Relaxed structures from a DFT study of Al(acac)Cl2 adsorbed on Al/Ni-terminated NiAl(110)

They can include metastable forms and reference structures, such as a clean host or a free molecule. Learned potentials proposed many of the starting structures, and made any amorphous part.

A slab (Al57C5Cl2H7Ni56O2), relaxed in rev-vdW-DF2 with the first 56 atoms held:
129
Lattice="14.112 0 0 -4.704 11.6418 0 0 0 25" pbc="T T F"
Ni 0 0 6
Ni 7.056 0 6
Al 4.704 0.832 6
Al 11.76 0.832 6
Ni 2.352 1.663 6
Ni 9.408 1.663 6
Al 0 2.495 6
Al 7.056 2.495 6
Ni 4.704 3.326 6
Ni 11.76 3.326 6
Al 2.352 4.158 6
Al 9.408 4.158 6
Ni 0 4.989 6
Ni 7.056 4.989 6
Al -2.352 5.821 6
Al 4.704 5.821 6
Ni 2.352 6.652 6
Ni 9.408 6.652 6
Al 0 7.484 6
Al 7.056 7.484 6
Ni -2.352 8.316 6
Ni 4.704 8.316 6
Al 2.352 9.147 6
Al 9.408 9.147 6
Ni 0 9.979 6
Ni 7.056 9.979 6
Al -2.352 10.81 6
Al 4.704 10.81 6
Ni 3.528 0 8.037
Ni 10.584 0 8.037
Al 1.176 0.832 8.037
Al 8.232 0.832 8.037
Ni 5.88 1.663 8.037
Ni 12.936 1.663 8.037
Al 3.528 2.495 8.037
Al 10.584 2.495 8.037
Ni 1.176 3.326 8.037
Ni 8.232 3.326 8.037
Al -1.176 4.158 8.037
Al 5.88 4.158 8.037
Ni 3.528 4.989 8.037
Ni 10.584 4.989 8.037
Al 1.176 5.821 8.037
Al 8.232 5.821 8.037
Ni -1.176 6.652 8.037
Ni 5.88 6.652 8.037
Al 3.528 7.484 8.037
Al 10.584 7.484 8.037
Ni 1.176 8.316 8.037
Ni 8.232 8.316 8.037
Al -1.176 9.147 8.037
Al 5.88 9.147 8.037
Ni -3.528 9.979 8.037
Ni 3.528 9.979 8.037
Al 1.176 10.81 8.037
Al 8.232 10.81 8.037
Ni 7.05 0.004 10.036
Ni 2.348 1.673 10.047
Ni 9.422 1.672 10.035
Ni 11.776 3.32 10.048
Ni 0.006 4.964 10.028
Ni 9.431 6.662 10.014
Al -0.024 7.46 10.02
Ni -2.358 8.317 10.04
Al 9.418 9.16 10.038
Ni -0.03 9.971 10.021
Ni 9.403 11.638 10.047
Al 4.692 0.836 10.06
Al 11.766 0.825 10.063
Al 0.001 2.481 10.064
Al 7.057 2.484 10.056
Ni 4.675 3.358 10.065
Al 2.364 4.169 10.112
Al 9.433 4.153 10.051
Ni 7.06 4.995 10.066
Al -2.34 5.815 10.057
Al 4.725 5.845 10.12
Ni 2.363 6.652 10.071
Al 7.048 7.476 10.088
Al 2.34 9.159 10.068
Ni 7.047 9.96 10.063
Al -2.361 10.819 10.072
Al 4.71 10.812 10.055
Ni 4.717 8.305 10.244
Ni 1.025 8.308 11.918
Ni 8.304 8.332 11.936
Ni 3.513 0.004 11.994
Ni 10.594 0.005 11.982
Ni 5.869 1.616 11.989
Ni 12.934 1.647 11.997
Ni 1.143 3.28 11.994
Ni 8.28 3.31 11.971
Ni 10.654 4.969 11.986
Ni -1.181 6.651 11.982
Ni -3.547 9.971 11.991
Ni 3.537 10.049 11.97
Al 5.945 4.04 12.102
Ni 3.611 5.069 12.144
Al 1.131 5.783 12.129
Al 8.38 5.773 12.103
Al 1.171 0.817 12.21
Al 8.24 0.862 12.172
Al 3.523 2.494 12.179
Al 10.605 2.483 12.205
Al -1.155 4.143 12.215
Ni 6.116 6.517 12.183
Al 10.612 7.474 12.193
Al 3.318 7.569 12.195
Al -1.226 9.162 12.214
Al 1.141 10.788 12.157
Al 8.23 10.809 12.208
Al 5.903 9.172 12.343
C 3.908 5.911 13.999
C 5.385 6.003 14.101
C 6.246 7.147 14.118
O 3.338 7.283 14.053
O 5.691 8.494 14.148
H 5.849 5.106 14.533
H 8.233 7.851 14.618
H 2.175 4.975 14.904
H 7.978 6.106 14.908
C 7.504 7.099 14.951
Cl 3.154 10.381 15.047
H 3.674 4.037 15.052
C 3.257 5.054 15.072
Al 4.151 8.508 15.126
H 7.237 7.31 16.001
H 3.437 5.489 16.07
Cl 4.529 7.812 17.086

A slab (Al57C5Cl2H7Ni56O2), relaxed in rev-vdW-DF2 with the first 56 atoms held:
129
Lattice="14.112 0 0 -4.704 11.6418 0 0 0 25" pbc="T T F"
Ni 0 0 6
Ni 7.056 0 6
Al 4.704 0.832 6
Al 11.76 0.832 6
Ni 2.352 1.663 6
Ni 9.408 1.663 6
Al 0 2.495 6
Al 7.056 2.495 6
Ni 4.704 3.326 6
Ni 11.76 3.326 6
Al 2.352 4.158 6
Al 9.408 4.158 6
Ni 0 4.989 6
Ni 7.056 4.989 6
Al -2.352 5.821 6
Al 4.704 5.821 6
Ni 2.352 6.652 6
Ni 9.408 6.652 6
Al 0 7.484 6
Al 7.056 7.484 6
Ni -2.352 8.316 6
Ni 4.704 8.316 6
Al 2.352 9.147 6
Al 9.408 9.147 6
Ni 0 9.979 6
Ni 7.056 9.979 6
Al -2.352 10.81 6
Al 4.704 10.81 6
Ni 3.528 0 8.037
Ni 10.584 0 8.037
Al 1.176 0.832 8.037
Al 8.232 0.832 8.037
Ni 5.88 1.663 8.037
Ni 12.936 1.663 8.037
Al 3.528 2.495 8.037
Al 10.584 2.495 8.037
Ni 1.176 3.326 8.037
Ni 8.232 3.326 8.037
Al -1.176 4.158 8.037
Al 5.88 4.158 8.037
Ni 3.528 4.989 8.037
Ni 10.584 4.989 8.037
Al 1.176 5.821 8.037
Al 8.232 5.821 8.037
Ni -1.176 6.652 8.037
Ni 5.88 6.652 8.037
Al 3.528 7.484 8.037
Al 10.584 7.484 8.037
Ni 1.176 8.316 8.037
Ni 8.232 8.316 8.037
Al -1.176 9.147 8.037
Al 5.88 9.147 8.037
Ni -3.528 9.979 8.037
Ni 3.528 9.979 8.037
Al 1.176 10.81 8.037
Al 8.232 10.81 8.037
Ni 7.057 0.011 10.042
Al 11.725 0.805 10.023
Ni 2.365 1.684 10.037
Ni 9.387 1.665 10.027
Ni 4.719 3.349 10.031
Ni 4.7 8.314 10.042
Al 2.368 9.164 10.038
Ni 0.016 10.001 10.015
Ni 7.043 9.954 10.045
Al -2.355 10.834 10.05
Ni 9.392 11.616 10.025
Al 4.713 0.85 10.06
Al 0.006 2.479 10.069
Al 7.052 2.497 10.06
Ni 11.762 3.329 10.073
Al 2.359 4.178 10.054
Al 9.421 4.156 10.113
Ni 7.06 4.981 10.051
Al -2.324 5.829 10.121
Al 4.707 5.834 10.061
Ni 9.421 6.606 10.064
Ni 2.336 6.663 10.066
Al -0.01 7.485 10.09
Al 7.055 7.468 10.06
Ni -2.347 8.313 10.067
Al 9.39 9.137 10.058
Al 4.696 10.808 10.067
Ni -0.003 5.011 10.238
Ni 12.873 1.522 11.919
Ni 1.221 8.392 11.937
Ni 3.529 0.081 11.982
Ni 5.886 1.68 11.996
Ni 1.246 3.326 11.964
Ni 8.179 3.294 11.997
Ni 3.541 5.013 11.978
Ni 5.874 6.653 11.994
Ni 8.178 8.295 11.997
Ni -3.542 10.015 11.968
Ni 3.514 9.984 11.993
Ni 5.868 11.615 11.989
Al 10.53 2.451 12.128
Ni 10.68 5.031 12.141
Al 10.493 7.572 12.1
Al -1.178 9.308 12.098
Al 1.154 0.83 12.15
Al 8.228 0.823 12.21
Al 3.572 2.532 12.184
Al -1.168 3.935 12.19
Al 5.875 4.171 12.22
Al 8.226 5.803 12.186
Ni -1.226 6.925 12.181
Al 3.531 7.495 12.209
Al 5.851 9.139 12.209
Al 8.215 10.754 12.211
Al 1.174 10.856 12.191
Al 1.211 5.845 12.343
O -1.429 4.049 14.048
C 11.577 5.043 13.995
O 0.495 5.867 14.147
C -1.957 6.405 14.097
C -0.592 6.837 14.115
H -2.648 7.141 14.529
H 0.731 8.48 14.614
H 10.12 3.719 14.905
C -0.221 8.041 14.947
H -1 8.818 14.902
Cl 1.428 2.843 15.043
Al -0.005 4.409 15.121
C 10.555 4.714 15.072
H 9.734 5.445 15.053
H -0.111 7.72 15.997
H 11.027 4.738 16.069
Cl -0.535 4.996 17.082

A slab (Al57C5Cl2H7Ni56O2), relaxed in rev-vdW-DF2 with the first 56 atoms held:
129
Lattice="14.112 0 0 -4.704 11.6418 0 0 0 25" pbc="T T F"
Ni 0 0 6
Ni 7.056 0 6
Al 4.704 0.832 6
Al 11.76 0.832 6
Ni 2.352 1.663 6
Ni 9.408 1.663 6
Al 0 2.495 6
Al 7.056 2.495 6
Ni 4.704 3.326 6
Ni 11.76 3.326 6
Al 2.352 4.158 6
Al 9.408 4.158 6
Ni 0 4.989 6
Ni 7.056 4.989 6
Al -2.352 5.821 6
Al 4.704 5.821 6
Ni 2.352 6.652 6
Ni 9.408 6.652 6
Al 0 7.484 6
Al 7.056 7.484 6
Ni -2.352 8.316 6
Ni 4.704 8.316 6
Al 2.352 9.147 6
Al 9.408 9.147 6
Ni 0 9.979 6
Ni 7.056 9.979 6
Al -2.352 10.81 6
Al 4.704 10.81 6
Ni 3.528 0 8.037
Ni 10.584 0 8.037
Al 1.176 0.832 8.037
Al 8.232 0.832 8.037
Ni 5.88 1.663 8.037
Ni 12.936 1.663 8.037
Al 3.528 2.495 8.037
Al 10.584 2.495 8.037
Ni 1.176 3.326 8.037
Ni 8.232 3.326 8.037
Al -1.176 4.158 8.037
Al 5.88 4.158 8.037
Ni 3.528 4.989 8.037
Ni 10.584 4.989 8.037
Al 1.176 5.821 8.037
Al 8.232 5.821 8.037
Ni -1.176 6.652 8.037
Ni 5.88 6.652 8.037
Al 3.528 7.484 8.037
Al 10.584 7.484 8.037
Ni 1.176 8.316 8.037
Ni 8.232 8.316 8.037
Al -1.176 9.147 8.037
Al 5.88 9.147 8.037
Ni -3.528 9.979 8.037
Ni 3.528 9.979 8.037
Al 1.176 10.81 8.037
Al 8.232 10.81 8.037
Ni 0.001 0.005 10.044
Ni 2.348 1.664 10.046
Al 7.037 2.483 10.044
Ni 4.694 3.32 10.039
Ni 0.008 4.99 10.04
Al -2.334 5.832 10.047
Ni 2.353 6.649 10.047
Ni -2.347 8.322 10.034
Ni 4.695 8.309 10.026
Ni -0.002 9.976 10.037
Ni 7.062 9.987 10.023
Ni 7.066 0.009 10.084
Al 4.692 0.821 10.058
Al 11.758 0.838 10.061
Ni 9.39 1.664 10.09
Al 0.002 2.499 10.069
Ni 11.758 3.323 10.06
Al 2.352 4.157 10.073
Al 9.421 4.158 10.067
Ni 7.081 4.984 10.083
Al 4.705 5.813 10.061
Ni 9.402 6.646 10.083
Al 0.005 7.484 10.071
Al 7.055 7.485 10.07
Al 2.343 9.145 10.06
Al 9.416 9.152 10.062
Al -2.353 10.813 10.071
Al 4.704 10.807 10.068
Ni 10.634 5.023 11.945
Ni 3.519 0.001 11.998
Ni 10.593 0.007 11.966
Ni 5.848 1.641 11.963
Ni 12.927 1.665 11.983
Ni 1.179 3.325 11.997
Ni 8.204 3.312 11.959
Ni 3.534 4.989 11.995
Ni 5.872 6.646 11.969
Ni -1.17 6.654 11.99
Ni 1.18 8.31 11.997
Ni 8.245 8.325 11.969
Ni -3.53 9.99 11.993
Ni 3.516 9.966 11.974
Al 1.169 0.837 12.2
Al 3.522 2.495 12.202
Al 5.874 4.145 12.173
Al -1.154 4.164 12.193
Al 1.18 5.818 12.2
Al 3.534 7.481 12.19
Al 10.607 7.51 12.18
Al -1.175 9.148 12.197
Al 5.887 9.147 12.164
Al 1.154 10.795 12.173
Al 8.225 10.812 12.196
Al 10.585 2.51 12.298
Al 8.23 5.821 12.341
Al 8.239 0.808 12.359
O 8.107 1.153 14.304
Al 8.318 3.2 14.294
H 3.327 10.122 14.588
Cl 8.401 5.64 14.67
Cl 10.443 2.88 14.982
H 4.922 10.696 15.061
C 8.073 0.448 15.419
C 3.862 10.693 15.372
O 7.199 3.199 15.741
H 3.755 10.189 16.339
C 7.563 1.008 16.585
C 7.057 2.315 16.669
H 7.489 0.369 17.463
H 5.294 3.096 17.556
C 6.297 2.772 17.873
H 6.793 3.655 18.304
H 6.205 1.988 18.633

A slab (Al57C5Cl2H7Ni56O2), relaxed in rev-vdW-DF2 with the first 56 atoms held:
129
Lattice="14.112 0 0 -4.704 11.6418 0 0 0 25" pbc="T T F"
Ni 0 0 6
Ni 7.056 0 6
Al 4.704 0.832 6
Al 11.76 0.832 6
Ni 2.352 1.663 6
Ni 9.408 1.663 6
Al 0 2.495 6
Al 7.056 2.495 6
Ni 4.704 3.326 6
Ni 11.76 3.326 6
Al 2.352 4.158 6
Al 9.408 4.158 6
Ni 0 4.989 6
Ni 7.056 4.989 6
Al -2.352 5.821 6
Al 4.704 5.821 6
Ni 2.352 6.652 6
Ni 9.408 6.652 6
Al 0 7.484 6
Al 7.056 7.484 6
Ni -2.352 8.316 6
Ni 4.704 8.316 6
Al 2.352 9.147 6
Al 9.408 9.147 6
Ni 0 9.979 6
Ni 7.056 9.979 6
Al -2.352 10.81 6
Al 4.704 10.81 6
Ni 3.528 0 8.037
Ni 10.584 0 8.037
Al 1.176 0.832 8.037
Al 8.232 0.832 8.037
Ni 5.88 1.663 8.037
Ni 12.936 1.663 8.037
Al 3.528 2.495 8.037
Al 10.584 2.495 8.037
Ni 1.176 3.326 8.037
Ni 8.232 3.326 8.037
Al -1.176 4.158 8.037
Al 5.88 4.158 8.037
Ni 3.528 4.989 8.037
Ni 10.584 4.989 8.037
Al 1.176 5.821 8.037
Al 8.232 5.821 8.037
Ni -1.176 6.652 8.037
Ni 5.88 6.652 8.037
Al 3.528 7.484 8.037
Al 10.584 7.484 8.037
Ni 1.176 8.316 8.037
Ni 8.232 8.316 8.037
Al -1.176 9.147 8.037
Al 5.88 9.147 8.037
Ni -3.528 9.979 8.037
Ni 3.528 9.979 8.037
Al 1.176 10.81 8.037
Al 8.232 10.81 8.037
Ni 7.065 0.005 10.028
Al 4.728 0.855 10.034
Ni 2.363 1.672 10.028
Ni 9.406 1.663 10.045
Ni 4.701 3.342 10.044
Ni 11.758 3.313 10.036
Ni -0.008 4.983 10.014
Ni 7.05 4.986 10.032
Al 11.746 5.805 10.046
Al 7.038 7.474 10.038
Ni 4.706 8.329 10.032
Ni 7.042 9.973 10.029
Al 11.761 0.826 10.069
Al -0.001 2.489 10.067
Al 7.057 2.499 10.066
Al 2.35 4.162 10.066
Al 9.398 4.151 10.055
Al 4.704 5.827 10.065
Ni 2.355 6.664 10.058
Ni 9.406 6.664 10.069
Al 0.014 7.496 10.089
Ni -2.358 8.316 10.143
Al 9.412 9.146 10.102
Al 2.343 9.151 10.086
Ni -0.013 9.989 10.097
Al -2.357 10.809 10.101
Al 4.705 10.817 10.062
Ni -4.692 11.614 10.064
Ni 3.601 0.103 11.937
Ni -1.21 6.62 11.931
Ni 8.143 8.274 11.949
Ni 10.569 0.005 11.994
Ni 5.882 1.698 11.991
Ni 12.933 1.662 11.993
Ni 1.169 3.329 11.989
Ni 8.228 3.318 11.993
Ni 10.57 4.948 11.967
Ni 3.522 5.015 11.991
Ni 5.889 6.657 11.989
Ni 3.545 9.998 11.982
Al 1.185 0.864 12.141
Al 1.152 5.789 12.144
Ni 1.207 8.323 12.068
Ni -3.568 10.026 12.121
Al 8.227 0.84 12.207
Al 3.527 2.537 12.206
Al 10.584 2.485 12.198
Al -1.183 4.155 12.202
Al 5.876 4.175 12.2
Al 8.212 5.791 12.167
Al 3.575 7.493 12.16
Al -1.167 9.195 12.23
Al 5.864 9.157 12.215
Al 8.191 10.81 12.161
Al 1.217 10.865 12.169
Al 10.545 7.426 12.263
C -3.047 9.508 14.031
O -1.554 9.332 14.052
H 9.329 8.237 14.423
C 10.423 8.191 14.389
Cl 1.215 7.953 14.72
H -2.875 11.538 14.806
H 10.531 5.07 15.021
C -3.405 10.601 15.034
H 9.625 10.795 15.013
C 10.978 7.148 15.149
H 9.092 6.095 15.302
Al -0.766 8.463 15.423
C 10.154 5.967 15.544
O -1.874 7.072 15.508
H -3.133 10.29 16.059
H 10.273 5.791 16.623
Cl -0.669 9.509 17.252
